Relaxed point defects in MnPt2 (I41/amd)

Each is one defect in a periodic cell, named by the atoms that it adds and removes. Nearby atoms may have rearranged, and its site needn't be the most stable one. Unless it was free, the lattice is the bulk crystal's, which may come from another functional.

One Mn vacancy (Mn35Pt72, net moment 4.9 μB), relaxed in r2SCAN:
107
Lattice="11.6903 0 0 -5.8452 -5.8452 11.7906 0 -23.3807 23.5811" pbc="T T T"
Pt 0 -4.871 4.948
Mn 1.953 -2.926 4.875
Mn 5.845 -2.911 4.88
Mn 9.737 -2.926 4.875
Pt 3.899 -4.871 4.954
Pt 7.791 -4.871 4.954
Pt 1.947 -4.871 6.841
Pt 5.845 -4.871 6.84
Pt 9.744 -4.871 6.841
Mn 0 -6.822 6.92
Mn 3.883 -6.835 6.915
Mn 7.807 -6.835 6.915
Pt 0 -4.871 8.804
Pt 3.896 -4.871 8.799
Pt 7.795 -4.871 8.799
Pt -1.945 -6.822 8.882
Pt 1.945 -6.822 8.882
Pt 5.845 -6.821 8.879
Pt -1.944 -8.774 10.841
Pt 1.944 -8.774 10.841
Pt 5.845 -8.769 10.844
Mn 0 -6.838 10.756
Mn 3.895 -6.82 10.768
Mn 7.795 -6.82 10.768
Pt 1.946 -10.716 12.737
Pt 5.845 -10.716 12.732
Pt 9.745 -10.716 12.737
Pt -1.948 -6.819 12.735
Pt 1.948 -6.819 12.735
Pt 5.845 -6.816 12.738
Mn 0 -12.664 12.813
Mn 3.895 -12.666 12.81
Mn 7.795 -12.666 12.81
Mn -3.895 -8.766 12.81
Mn 0 -8.768 12.813
Mn 3.895 -8.766 12.81
Pt 1.947 -12.669 14.703
Pt 5.845 -12.662 14.692
Pt 9.743 -12.669 14.703
Pt -1.947 -8.763 14.703
Pt 1.947 -8.763 14.703
Pt 5.845 -8.77 14.692
Pt 0 -14.618 14.783
Pt 3.899 -14.619 14.788
Pt 7.791 -14.619 14.788
Pt -3.893 -10.716 14.776
Pt 0 -10.716 14.784
Pt 3.893 -10.716 14.776
Mn 3.986 -16.561 16.743
Mn 7.704 -16.561 16.743
Pt -1.961 -14.629 16.747
Pt 1.961 -14.629 16.747
Mn 0 -12.676 16.671
Mn 3.892 -12.661 16.665
Mn 7.799 -12.661 16.665
Pt 5.845 -14.567 16.752
Pt 0 -14.619 18.631
Pt 3.92 -14.617 18.636
Pt 7.77 -14.617 18.636
Mn -1.967 -16.561 18.708
Mn 1.967 -16.561 18.708
Pt 1.954 -18.506 20.593
Pt 5.845 -18.486 20.57
Pt 9.736 -18.506 20.593
Pt 3.921 -16.561 20.649
Pt 7.769 -16.561 20.649
Pt -1.954 -14.617 20.593
Pt 1.954 -14.617 20.593
Pt 5.845 -14.637 20.57
Pt 0 -20.456 20.67
Pt 3.9 -20.455 20.673
Pt 7.79 -20.455 20.673
Pt 0 -16.561 20.67
Mn 5.845 -20.439 22.546
Mn -1.964 -16.561 22.544
Mn 1.964 -16.561 22.544
Mn 5.845 -16.561 22.548
Pt 0 -22.406 22.634
Pt 3.899 -22.406 22.635
Pt 7.792 -22.406 22.635
Mn 1.95 -20.457 22.558
Mn 9.741 -20.457 22.558
Pt -3.901 -18.504 22.632
Pt 0 -18.508 22.635
Pt 3.901 -18.504 22.632
Pt 0 -20.461 24.528
Pt 3.897 -20.458 24.525
Pt 7.793 -20.458 24.525
Mn -1.946 -22.406 24.606
Mn 1.946 -22.406 24.606
Mn 5.845 -22.406 24.606
Pt 0 -22.406 26.515
Pt 3.887 -22.406 26.495
Pt 7.804 -22.406 26.495
Pt -1.946 -24.349 26.578
Pt 1.946 -24.349 26.578
Pt 5.845 -24.349 26.574
Pt 0 -24.401 28.543
Pt -3.884 -24.339 28.537
Pt 3.884 -24.339 28.537
Mn 5.845 -22.406 28.461
Pt -1.925 -24.35 30.426
Pt 1.925 -24.35 30.426
Pt 5.845 -24.349 30.422
Mn -3.883 -26.288 30.496
Mn 0 -26.3 30.501
Mn 3.883 -26.288 30.496

One Pt vacancy (Mn36Pt71, net moment 0.2 μB), relaxed in r2SCAN:
107
Lattice="11.6903 0 0 -5.8452 -5.8452 11.7906 0 -23.3807 23.5811" pbc="T T T"
Pt 0 -0.968 0.981
Mn 1.952 -2.921 4.874
Mn 5.845 -2.912 4.88
Mn 9.738 -2.921 4.874
Pt 0 -4.871 4.953
Pt 3.899 -4.871 4.954
Pt 7.792 -4.871 4.954
Pt 1.948 -4.871 6.844
Pt 5.845 -4.871 6.846
Pt 9.743 -4.871 6.844
Mn 0 -6.827 6.914
Mn 3.896 -6.822 6.916
Mn 7.795 -6.822 6.916
Pt 0 -4.871 8.805
Pt 3.901 -4.871 8.811
Pt 7.79 -4.871 8.811
Pt -1.95 -6.821 8.883
Pt 1.95 -6.821 8.883
Pt 5.845 -6.818 8.888
Pt -1.951 -8.766 10.845
Pt 1.951 -8.766 10.845
Pt 5.845 -8.77 10.843
Mn 0 -6.818 10.768
Mn 3.901 -6.813 10.781
Mn 7.789 -6.813 10.781
Pt 1.951 -10.716 12.736
Pt 5.845 -10.716 12.74
Pt 9.74 -10.716 12.736
Pt -1.967 -6.815 12.739
Pt 1.967 -6.815 12.739
Mn 0 -12.676 12.803
Mn 3.896 -12.66 12.815
Mn 7.794 -12.66 12.815
Mn -3.896 -8.772 12.815
Mn 0 -8.757 12.803
Mn 3.896 -8.772 12.815
Pt 1.937 -12.664 14.7
Pt 5.845 -12.674 14.707
Pt 9.754 -12.664 14.7
Pt -1.937 -8.768 14.7
Pt 1.937 -8.768 14.7
Pt 5.845 -8.759 14.707
Pt 0 -14.621 14.77
Pt 3.93 -14.622 14.769
Pt 7.76 -14.622 14.769
Pt -3.894 -10.716 14.781
Pt 0 -10.716 14.776
Pt 3.894 -10.716 14.781
Pt -1.961 -14.623 16.73
Pt 1.961 -14.623 16.73
Pt 5.845 -14.629 16.714
Mn 0 -12.676 16.67
Mn 3.893 -12.666 16.665
Mn 7.798 -12.666 16.665
Pt 0 -14.614 18.624
Pt 3.9 -14.618 18.62
Pt 7.791 -14.618 18.62
Mn -1.956 -16.561 18.695
Mn 1.956 -16.561 18.695
Mn 5.845 -16.561 18.685
Pt 1.948 -18.51 20.591
Pt 5.845 -18.508 20.588
Pt 9.742 -18.51 20.591
Pt -1.948 -14.612 20.591
Pt 1.948 -14.612 20.591
Pt 5.845 -14.615 20.588
Pt 0 -20.459 20.679
Pt 3.895 -20.457 20.674
Pt 7.796 -20.457 20.674
Pt -3.898 -16.561 20.668
Pt 0 -16.561 20.667
Pt 3.898 -16.561 20.668
Pt 3.895 -22.406 22.642
Pt 7.796 -22.406 22.642
Mn 1.944 -20.464 22.572
Mn 5.845 -20.46 22.559
Mn 9.746 -20.464 22.572
Pt -3.895 -18.511 22.635
Pt 0 -18.507 22.634
Pt 3.895 -18.511 22.635
Mn -1.947 -16.561 22.557
Mn 1.947 -16.561 22.557
Mn 5.845 -16.561 22.559
Pt 0 -22.406 22.672
Pt 3.879 -20.463 24.529
Pt 7.812 -20.463 24.529
Mn 5.845 -22.406 24.608
Pt 0 -20.464 24.562
Mn -1.88 -22.406 24.675
Mn 1.88 -22.406 24.675
Pt 3.873 -22.406 26.488
Pt 7.818 -22.406 26.488
Pt -1.915 -24.346 26.56
Pt 1.915 -24.346 26.56
Pt 5.845 -24.347 26.561
Mn -1.892 -22.406 28.397
Mn 1.892 -22.406 28.397
Mn 5.845 -22.406 28.447
Pt -3.884 -24.345 28.521
Pt 0 -24.338 28.504
Pt 3.884 -24.345 28.521
Pt 5.845 -24.354 30.414
Pt -1.946 -24.35 30.411
Pt 1.946 -24.35 30.411
Mn -3.896 -26.3 30.497
Mn 0 -26.296 30.495
Mn 3.896 -26.3 30.497
